MnGaSe2Cl (P2/m)

This crystal was built from CdGaSe2Br (P2/m; itself a randomly generated crystal) by replacing Cd by Mn, then replacing Br by Cl.

How was it computed?
Structure relaxed by PBEsol in the program GPAW. Relaxed separately: the machine-learned potential MACE-MPA-0 and MS2 (VASP).

Computing times, on virtual CPUs of a shared server
Method | k-points | One run
PBEsol (GPAW) | 8×9×4 | 1.9 min on 2 CPUs
MS2 (VASP) | 8×9×4 | not given
MACE-MPA-0 | n/a | under 1 s on 1 CPU
One run is the wall time to compute the 5-atom cell from scratch, at fixed geometry with those k-points, plus any analysis of its bands, orbitals and charges, which differs between methods.

A machine-learned potential finds that this structure, once disturbed, distorts and gains at least 255 meV per atom. The density of states is a broadened average over interpolated bands, and can be 20% or more from the value at the Fermi level itself. The formation energy's elemental references include antiferromagnetic fcc Mn. Bulk MnGaSe2Cl was computed with parallel spins. At its relaxed geometry under PBEsol, the lower of two antiparallel starts ends about 100 meV per magnetic atom lower, so the moment, gap and stability given are not the ground state's.

Where are the atoms?
The crystal is monoclinic (P2/m). Its primitive cell in extended XYZ format, in Å:
5
Lattice="3.8839 0 -0.0678 0 3.5931 0 -1.229 0 7.926" pbc="T T T"
Ga 1.327 0 3.929
Se 2.214 1.797 2.454
Se 0.441 1.797 5.404
Cl 0 0 0
Mn 1.942 1.797 -0.034

What does the calculation predict?
Property | PBEsol | MACE-MPA-0 | MS2
Formation energy (eV/atom) | −0.345 | −0.476 | n/a
Spin moment per atom (μB) | 0.96 | n/a | 1.00
Volume per atom (Å³) | 22.06 | 23.63 | 23.19
Density of states at E_F (states/eV per atom) | 0.21 | n/a | 0.02

It has no band gap in PBEsol, and the states at the Fermi level are mainly Mn d and Se p.

What is known of its stability?
At 0 K, MACE-MPA-0 finds it unstable, with imaginary vibration at the zone centre (down to 65i cm⁻¹).